Relaxed surfaces of GeMo3 (Pm-3n)

Miller indices refer to the conventional cell with roughly a = 4.9 Å. A slab's termination, or an adsorbate's site, needn't be the most stable one. Unless it was free, the lattice is the bulk crystal's, which may come from another functional.

A (100) slab (12 Ge and 36 Mo atoms), relaxed in r2SCAN:
48
Lattice="6.9783 0 0 0 6.9783 0 0 0 29.3833" pbc="T T F"
Mo 1.745 1.745 7.555
Ge 3.572 3.572 8.351
Ge 6.895 6.895 8.351
Mo 4.319 0.936 8.69
Mo 6.148 2.553 8.69
Mo 0.936 4.319 8.69
Mo 2.553 6.148 8.69
Mo 5.234 5.234 9.566
Mo 1.745 1.745 9.795
Mo 6.14 0.883 10.994
Mo 4.328 2.606 10.994
Ge 6.949 3.519 11.026
Mo 2.606 4.328 10.994
Mo 0.883 6.14 10.994
Ge 3.519 6.949 11.026
Mo 5.234 5.234 12.114
Mo 1.745 1.745 12.287
Ge 3.502 3.502 13.449
Ge 6.966 6.966 13.449
Mo 4.36 0.869 13.472
Mo 6.107 2.62 13.472
Mo 0.869 4.36 13.472
Mo 2.62 6.107 13.472
Mo 1.745 1.745 14.714
Mo 5.234 5.234 14.67
Ge 3.476 0.013 15.934
Mo 6.109 0.871 15.911
Mo 4.358 2.618 15.911
Ge 0.013 3.476 15.934
Mo 2.618 4.358 15.911
Mo 0.871 6.109 15.911
Mo 5.234 5.234 17.096
Mo 1.745 1.745 17.27
Ge 0.03 0.03 18.358
Mo 4.372 0.838 18.389
Mo 6.095 2.651 18.389
Ge 3.46 3.46 18.358
Mo 0.838 4.372 18.389
Mo 2.651 6.095 18.389
Mo 5.234 5.234 19.588
Mo 1.745 1.745 19.817
Mo 6.042 0.83 20.693
Mo 4.425 2.659 20.693
Mo 2.659 4.425 20.693
Mo 0.83 6.042 20.693
Ge 3.406 0.083 21.032
Ge 0.083 3.406 21.032
Mo 5.234 5.234 21.828

A (100) slab (6 Ge and 18 Mo atoms), relaxed in r2SCAN with the first 8 atoms held:
24
Lattice="4.9344 0 0 0 4.9344 0 0 0 28.1497" pbc="T T F"
Mo 1.234 0 12.224
Mo 3.701 0 12.224
Ge 2.467 2.467 12.224
Mo 0 2.467 13.458
Ge 0 0 14.692
Mo 2.467 1.234 14.692
Mo 2.467 3.701 14.692
Mo 0 2.467 15.925
Ge 2.467 2.467 7.251
Mo 1.248 0 7.513
Mo 3.686 0 7.513
Mo 0 2.467 8.359
Ge 0 0 9.813
Mo 2.467 1.248 9.778
Mo 2.467 3.687 9.778
Mo 0 2.467 10.891
Mo 1.222 0 17.199
Mo 3.712 0 17.199
Ge 2.467 2.467 17.155
Mo 0 2.467 18.413
Mo 2.467 1.225 19.571
Mo 2.467 3.709 19.571
Ge 0 0 19.865
Mo 0 2.467 20.7

A (110) slab (6 Ge and 18 Mo atoms), relaxed in r2SCAN:
24
Lattice="4.9344 0 0 0 6.9783 0 0 0 25.0475" pbc="T T F"
Ge 2.467 6.918 7.411
Mo 0 6.354 8.2
Mo 2.467 4.309 8.266
Mo 1.258 1.71 9.136
Mo 3.677 1.71 9.136
Mo 0 4.385 9.697
Mo 2.467 6.018 9.916
Ge 2.467 3.484 10.809
Ge 0 6.945 10.814
Mo 0 2.642 11.625
Mo 2.467 0.888 11.671
Mo 1.234 5.23 12.524
Mo 3.701 5.23 12.524
Mo 0 0.888 13.377
Mo 2.467 2.642 13.422
Ge 0 3.484 14.239
Ge 2.467 6.945 14.233
Mo 0 6.018 15.131
Mo 2.467 4.385 15.35
Mo 1.21 1.71 15.912
Mo 3.725 1.71 15.912
Mo 0 4.309 16.782
Mo 2.467 6.354 16.847
Ge 0 6.918 17.636

A (211) slab (12 Ge and 36 Mo atoms), relaxed in r2SCAN:
48
Lattice="6.9783 0 0 0 8.5467 0 0 0 25.6596" pbc="T T F"
Mo 1.041 2.231 7.533
Mo 5.938 6.504 7.533
Ge 3.616 1.367 7.717
Ge 3.362 5.64 7.717
Mo 5.307 3.55 7.83
Mo 1.671 7.823 7.83
Mo 6.26 0.829 8.33
Mo 0.718 5.102 8.33
Mo 2.556 3.559 9.275
Mo 4.423 7.832 9.275
Mo 1.809 0.671 9.77
Mo 5.17 4.944 9.77
Ge 6.966 2.871 9.853
Ge 0.012 7.144 9.853
Mo 4.314 2.148 10.316
Mo 2.665 6.421 10.316
Mo 6.11 0.734 11.303
Mo 0.868 5.007 11.303
Mo 1.747 2.123 11.846
Ge 3.472 4.259 11.806
Mo 5.231 6.396 11.846
Ge 3.506 8.532 11.806
Mo 6.096 3.583 12.323
Mo 0.882 7.856 12.323
Mo 4.371 2.115 13.337
Mo 2.607 6.388 13.337
Mo 1.742 3.575 13.814
Mo 5.236 7.848 13.814
Ge 0.017 1.439 13.853
Ge 6.961 5.712 13.853
Mo 2.621 0.69 14.357
Mo 4.357 4.964 14.357
Mo 6.154 3.55 15.343
Mo 0.824 7.823 15.343
Ge 3.501 2.827 15.806
Ge 3.477 7.101 15.806
Mo 5.298 0.754 15.89
Mo 1.681 5.027 15.89
Mo 0.933 2.139 16.385
Mo 6.045 6.412 16.385
Mo 2.771 0.596 17.33
Mo 4.207 4.869 17.33
Mo 5.16 2.148 17.829
Mo 1.818 6.421 17.829
Ge 0.127 0.058 17.942
Ge 6.851 4.331 17.942
Mo 2.448 3.467 18.126
Mo 4.53 7.74 18.126

A (210) slab (20 Ge and 60 Mo atoms), relaxed in r2SCAN:
80
Lattice="4.9344 0 0 0 22.0674 0 0 0 25.6137" pbc="T T F"
Ge 0 22.035 7.432
Mo 0 4.585 8.087
Mo 0 15.531 8.092
Ge 2.467 3.281 8.221
Ge 2.467 14.264 8.157
Mo 2.467 0.446 8.35
Mo 2.467 5.961 8.447
Mo 2.467 11.503 8.49
Mo 2.467 16.976 8.486
Mo 1.221 8.854 8.575
Mo 3.714 8.854 8.575
Mo 1.22 19.944 8.56
Mo 3.715 19.944 8.56
Mo 0 2.301 8.894
Mo 0 13.339 8.961
Ge 0 17.717 9.388
Ge 0 6.693 9.478
Mo 0 11.04 9.921
Mo 0 0.045 10.103
Mo 2.467 1.655 10.493
Mo 2.467 12.715 10.542
Mo 1.236 4.42 10.588
Mo 3.699 4.42 10.588
Mo 2.467 7.142 10.599
Mo 1.242 15.437 10.584
Mo 3.693 15.437 10.584
Mo 2.467 18.171 10.589
Ge 2.467 9.929 10.667
Ge 2.467 20.981 10.664
Mo 0 8.88 11.178
Mo 0 19.885 11.167
Ge 0 2.215 11.657
Ge 0 13.218 11.681
Mo 0 17.65 12.238
Mo 0 6.629 12.26
Mo 1.236 0.006 12.818
Mo 3.698 0.006 12.818
Mo 2.467 2.766 12.764
Ge 2.467 5.517 12.807
Mo 2.467 8.268 12.85
Mo 1.236 11.027 12.796
Mo 3.698 11.027 12.796
Mo 2.467 13.794 12.8
Ge 2.467 16.551 12.807
Mo 2.467 19.307 12.814
Mo 0 4.405 13.354
Mo 0 15.451 13.376
Ge 0 19.883 13.933
Ge 0 8.818 13.957
Mo 0 2.154 14.436
Mo 0 13.216 14.447
Ge 2.467 1.105 14.946
Ge 2.467 12.12 14.95
Mo 2.467 3.891 15.015
Mo 1.236 6.614 15.025
Mo 3.699 6.614 15.025
Mo 2.467 14.931 15.024
Mo 1.242 17.664 15.03
Mo 3.693 17.664 15.03
Mo 2.467 9.379 15.121
Mo 2.467 20.386 15.072
Mo 0 10.989 15.511
Mo 0 22.061 15.693
Ge 0 4.34 16.136
Ge 0 15.384 16.226
Mo 0 8.733 16.72
Mo 0 19.762 16.652
Mo 1.221 2.18 17.038
Mo 3.714 2.18 17.038
Mo 1.22 13.158 17.053
Mo 3.715 13.158 17.053
Mo 2.467 16.125 17.127
Mo 2.467 21.598 17.123
Mo 2.467 5.073 17.167
Mo 2.467 10.588 17.263
Ge 2.467 7.752 17.393
Mo 0 6.448 17.527
Mo 0 17.57 17.522
Ge 2.467 18.837 17.457
Ge 0 11.066 18.181

A (111) slab (16 Ge and 48 Mo atoms), relaxed in r2SCAN:
64
Lattice="6.9783 0 0 0 12.0868 0 0 0 25.9756" pbc="T T F"
Mo 2.845 8.489 7.544
Mo 5.18 10.331 7.56
Mo 2.437 11.466 7.553
Ge 6.922 0.193 7.942
Ge 3.49 5.972 8.005
Mo 4.221 0.425 8.727
Mo 5.255 8.24 8.719
Mo 0.992 9.505 8.652
Mo 1.823 2.045 8.751
Mo 4.409 3.416 8.837
Mo 0.747 6.582 8.774
Ge 0.041 4.043 9.357
Ge 3.47 10.058 9.588
Mo 1.693 0.067 10.127
Mo 6.071 1.529 10.123
Mo 2.679 4.481 10.075
Mo 5.259 6.076 10.099
Mo 2.567 7.462 10.116
Mo 6.168 10.596 10.147
Ge 0.004 8.072 10.846
Ge 3.479 2.008 10.876
Mo 5.279 4.053 11.532
Mo 0.834 2.555 11.551
Mo 0.858 5.51 11.569
Mo 4.372 8.521 11.581
Mo 1.723 10.074 11.595
Mo 4.395 11.592 11.56
Ge 3.494 6.012 12.238
Ge 6.976 0.034 12.279
Mo 2.602 0.498 12.984
Mo 5.231 2.029 12.995
Mo 2.645 3.52 12.983
Mo 6.134 6.552 12.993
Mo 1.742 8.043 12.98
Mo 6.091 9.574 12.991
Ge 0.004 4.06 13.738
Ge 3.487 10.039 13.696
Mo 0.883 1.552 14.395
Mo 4.347 4.563 14.406
Mo 1.789 6.02 14.444
Mo 4.323 7.518 14.424
Mo 0.906 10.568 14.416
Mo 5.213 12.085 14.381
Ge 3.493 2 15.129
Ge 6.968 8.064 15.099
Mo 5.182 10.006 15.849
Mo 2.679 11.563 15.828
Mo 6.056 2.61 15.86
Mo 1.769 3.996 15.877
Mo 6.168 5.592 15.901
Mo 2.582 8.544 15.853
Ge 6.959 0.014 16.387
Ge 3.53 6.03 16.618
Mo 0.92 6.657 17.138
Mo 4.236 3.49 17.202
Mo 5.312 8.028 17.225
Mo 0.732 9.648 17.249
Mo 4.482 0.568 17.323
Mo 1.766 1.832 17.256
Ge 0 4.1 17.971
Ge 3.433 9.88 18.033
Mo 6.334 1.584 18.432
Mo 5.926 10.693 18.423
Mo 1.691 11.828 18.416

A (310) slab (28 Ge and 84 Mo atoms), relaxed in r2SCAN:
112
Lattice="4.9344 0 0 0 31.208 0 0 0 25.5028" pbc="T T F"
Mo 1.24 28.868 7.641
Mo 3.694 28.868 7.641
Mo 2.467 0.303 7.835
Ge 2.467 3.042 7.827
Mo 2.467 16.171 7.792
Ge 2.467 18.84 7.775
Mo 0 4.296 7.933
Mo 0 20.017 7.929
Ge 0 10.816 8.131
Ge 0 26.522 8.161
Mo 0 2.01 8.528
Mo 2.467 5.671 8.515
Mo 0 17.714 8.465
Mo 2.467 21.407 8.55
Mo 1.212 8.578 8.964
Mo 3.722 8.578 8.964
Mo 2.467 11.149 9.105
Mo 1.221 24.302 9.114
Mo 3.714 24.302 9.114
Ge 2.467 13.951 9.24
Mo 0 15.317 9.182
Mo 2.467 26.879 9.235
Mo 0 30.835 9.214
Ge 0 6.276 9.506
Ge 0 21.985 9.545
Ge 2.467 29.643 9.813
Mo 0 12.918 9.862
Mo 2.467 16.866 9.95
Mo 2.467 1.196 10.027
Mo 0 28.524 10.18
Mo 1.241 3.875 10.403
Mo 3.693 3.875 10.403
Mo 1.243 19.556 10.382
Mo 3.692 19.556 10.382
Mo 2.467 6.57 10.758
Mo 0 10.55 10.783
Mo 2.467 22.236 10.824
Mo 0 26.186 10.967
Ge 0 17.208 11.13
Ge 0 1.539 11.213
Ge 2.467 9.353 11.171
Mo 2.467 12.096 11.359
Ge 2.467 25.017 11.364
Mo 0 8.188 11.545
Mo 0 23.825 11.679
Mo 2.467 27.678 11.652
Mo 1.25 14.825 11.788
Mo 3.684 14.825 11.788
Mo 1.232 30.434 12.058
Mo 3.703 30.434 12.058
Mo 0 5.845 12.323
Mo 2.467 17.58 12.336
Mo 0 21.455 12.348
Mo 2.467 1.951 12.406
Ge 0 12.501 12.594
Ge 2.467 4.681 12.751
Ge 2.467 20.285 12.751
Ge 0 28.07 12.909
Mo 2.467 7.411 13.097
Mo 0 3.517 13.179
Mo 0 19.116 13.155
Mo 2.467 22.99 13.167
Mo 1.232 10.136 13.445
Mo 3.703 10.136 13.445
Mo 1.25 25.746 13.714
Mo 3.684 25.746 13.714
Mo 0 16.746 13.824
Mo 2.467 12.892 13.851
Mo 0 1.174 13.957
Ge 2.467 15.553 14.139
Mo 2.467 28.474 14.144
Ge 2.467 0.01 14.332
Ge 0 7.824 14.29
Ge 0 23.362 14.372
Mo 0 14.385 14.536
Mo 2.467 2.792 14.745
Mo 2.467 18.334 14.678
Mo 0 30.021 14.72
Mo 1.241 5.487 15.1
Mo 3.693 5.487 15.1
Mo 1.243 21.014 15.121
Mo 3.692 21.014 15.121
Mo 0 12.046 15.322
Mo 2.467 8.166 15.475
Mo 2.467 23.704 15.553
Mo 0 27.653 15.641
Ge 2.467 10.927 15.69
Ge 0 3.087 15.997
Ge 0 18.586 15.958
Mo 0 9.735 16.289
Mo 2.467 13.692 16.268
Mo 0 25.254 16.321
Ge 2.467 26.62 16.263
Mo 1.221 16.268 16.389
Mo 3.714 16.268 16.389
Mo 2.467 29.422 16.398
Mo 1.212 0.784 16.538
Mo 3.722 0.784 16.538
Mo 2.467 3.691 16.988
Mo 0 7.352 16.975
Mo 2.467 19.163 16.953
Mo 0 22.857 17.038
Ge 0 14.049 17.342
Ge 0 29.754 17.372
Mo 0 5.066 17.57
Mo 0 20.554 17.573
Ge 2.467 6.321 17.675
Mo 2.467 9.06 17.668
Ge 2.467 21.731 17.727
Mo 2.467 24.399 17.711
Mo 1.24 11.703 17.861
Mo 3.694 11.703 17.861

A (321) slab (16 Ge and 48 Mo atoms), relaxed in r2SCAN with the first 24 atoms held:
64
Lattice="8.5467 0 0 2.8489 10.6596 0 0 0 25.1302" pbc="T T F"
Mo 7.834 4.759 10.917
Mo 6.41 7.424 10.917
Mo 2.137 1.142 11.246
Mo 3.561 6.472 11.246
Ge 4.273 9.137 11.246
Ge 8.547 9.137 11.246
Mo 7.834 0.19 11.576
Mo 6.41 2.855 11.576
Mo 4.986 0.952 12.235
Mo 3.561 3.617 12.235
Mo 0.712 2.665 12.565
Ge 1.424 5.33 12.565
Ge 5.698 5.33 12.565
Mo 2.137 7.995 12.565
Mo 7.834 7.043 12.895
Mo 6.41 9.708 12.895
Mo 4.986 7.804 13.554
Mo 3.561 10.469 13.554
Ge 2.849 1.523 13.884
Ge 7.122 1.523 13.884
Mo 7.834 4.188 13.884
Mo 9.259 9.517 13.884
Mo 4.986 3.236 14.214
Mo 3.561 5.901 14.214
Ge 9.893 9.968 7.412
Mo 8.054 1.782 7.508
Mo 4.963 1.07 7.72
Mo 3.585 3.723 7.886
Mo 9.161 4.293 8.296
Mo 2.214 1.886 8.368
Ge 7.06 6.037 8.535
Mo 6.48 3.251 8.601
Ge 2.781 6.195 8.563
Mo 7.957 8.613 8.667
Mo 4.944 7.833 9.021
Mo 3.583 10.548 9.028
Mo 6.345 0.603 9.608
Mo 10.704 8.642 9.619
Mo 6.448 10.204 9.748
Mo 4.988 4.929 9.906
Ge 4.249 2.286 9.997
Ge 8.566 2.295 10.006
Mo 2.093 4.091 10.236
Mo 9.233 6.685 10.252
Mo 2.127 3.966 14.894
Mo 9.291 6.598 14.897
Ge 2.829 8.377 15.129
Ge 7.091 8.401 15.125
Mo 4.914 0.457 15.18
Mo 6.427 5.723 15.216
Mo 0.682 2.028 15.476
Mo 4.999 10.164 15.667
Mo 7.752 0.126 16.077
Mo 6.512 2.764 16.189
Mo 3.559 1.981 16.46
Ge 4.304 4.606 16.531
Mo 4.865 7.379 16.507
Ge 8.612 4.472 16.598
Mo 2.205 6.396 16.83
Mo 9.134 8.835 16.765
Mo 7.73 6.939 17.218
Mo 6.518 9.564 17.443
Mo 3.488 8.936 17.585
Ge 5.644 0.693 17.702

A (221) slab (28 Ge and 84 Mo atoms), relaxed in r2SCAN:
112
Lattice="11.0337 0 0 -4.4135 13.2404 0 0 0 26.0936" pbc="T T F"
Ge 1.061 0.295 7.438
Mo 7.877 5.57 7.549
Mo 5.445 12.168 7.467
Mo 7.649 0.615 7.942
Mo 5.427 7.29 7.976
Ge 2.204 4.435 8.128
Ge -0.005 10.998 8.137
Mo -0.487 4.224 8.199
Mo 5.219 4.423 8.199
Mo -2.721 10.916 8.166
Mo 2.889 11.027 8.186
Mo 9.794 1.414 8.61
Mo 7.54 8.101 8.618
Mo 5.521 10.219 8.842
Mo 3.264 0.269 8.921
Ge 5.48 1.834 8.868
Mo 7.753 3.597 8.854
Ge 3.236 8.468 8.878
Mo 1.043 6.855 8.997
Mo 1.061 2.182 9.378
Mo -1.187 8.787 9.405
Mo -1.576 5.883 9.62
Mo 3.91 5.815 9.681
Mo 1.672 12.439 9.703
Mo -3.831 12.426 9.78
Ge 6.661 5.894 9.887
Ge 4.425 12.481 9.896
Mo 3.273 2.907 10.152
Mo 1.034 9.523 10.156
Mo -1.093 11.655 10.522
Mo 7.682 1.682 10.585
Ge 9.916 3.331 10.604
Mo 1.14 5.013 10.556
Mo 5.454 8.313 10.58
Ge 7.709 9.926 10.607
Mo 5.518 3.651 10.973
Mo 3.288 10.263 10.997
Ge 2.213 0.726 11.396
Mo 4.987 0.749 11.375
Mo 10.5 0.74 11.424
Ge 0.004 7.349 11.415
Mo 8.318 7.344 11.408
Mo 2.776 7.357 11.369
Mo 7.727 4.401 11.814
Mo 5.505 11.008 11.834
Mo 1.109 3.121 12.231
Ge 3.328 4.787 12.19
Mo 5.503 6.461 12.233
Mo -1.11 9.748 12.224
Ge 1.097 11.399 12.201
Mo 3.287 13.088 12.24
Mo -1.101 5.157 12.64
Mo -3.325 11.775 12.651
Mo 3.855 2.203 13.027
Ge 6.62 2.207 13.047
Mo 1.643 8.825 13.04
Ge 4.413 8.827 13.047
Mo 9.385 2.211 13.067
Mo 7.184 8.829 13.054
Mo 1.118 5.879 13.443
Mo -1.106 12.497 13.453
Mo 1.098 1.292 13.863
Mo 5.54 4.566 13.854
Ge 7.73 6.255 13.893
Mo -1.096 7.906 13.87
Mo 3.324 11.193 13.86
Ge 5.499 12.867 13.904
Mo 5.513 0.013 14.28
Mo 3.322 6.646 14.26
Ge -0.006 3.687 14.697
Mo 2.74 3.673 14.67
Mo 8.253 3.664 14.719
Ge -2.21 10.305 14.679
Mo 0.509 10.31 14.686
Mo 6.051 10.297 14.725
Mo 7.722 0.763 15.12
Mo 5.539 7.391 15.096
Ge 3.325 1.082 15.49
Mo 5.558 2.732 15.509
Ge 1.118 7.728 15.487
Mo 3.373 9.341 15.513
Mo -3.346 12.64 15.538
Mo -1.114 5.999 15.571
Mo 9.968 1.506 15.942
Mo 7.793 8.131 15.938
Ge 4.402 5.173 16.197
Ge 2.166 11.76 16.207
Mo 1.624 5.228 16.314
Mo 7.155 5.215 16.391
Mo 4.917 11.838 16.412
Mo -0.63 11.771 16.474
Mo 1.146 2.231 16.715
Mo -1.02 8.867 16.688
Mo -3.25 10.799 17.097
Mo 5.487 0.817 17.239
Ge 7.76 2.58 17.226
Mo -1.057 4.144 17.173
Ge 5.591 9.186 17.216
Mo 3.306 7.435 17.252
Mo 3.446 2.999 17.483
Mo 1.287 9.553 17.476
Mo 2.693 0.19 17.895
Mo 5.938 6.626 17.908
Mo 0.514 6.738 17.927
Mo 3.608 13.231 17.895
Ge -2.202 6.656 17.956
Ge 6.623 13.219 17.965
Mo 3.4 10.364 18.117
Mo 5.592 3.798 18.151
Mo 0.95 12.084 18.545
Mo 3.382 5.486 18.626
Ge 1.146 4.119 18.656
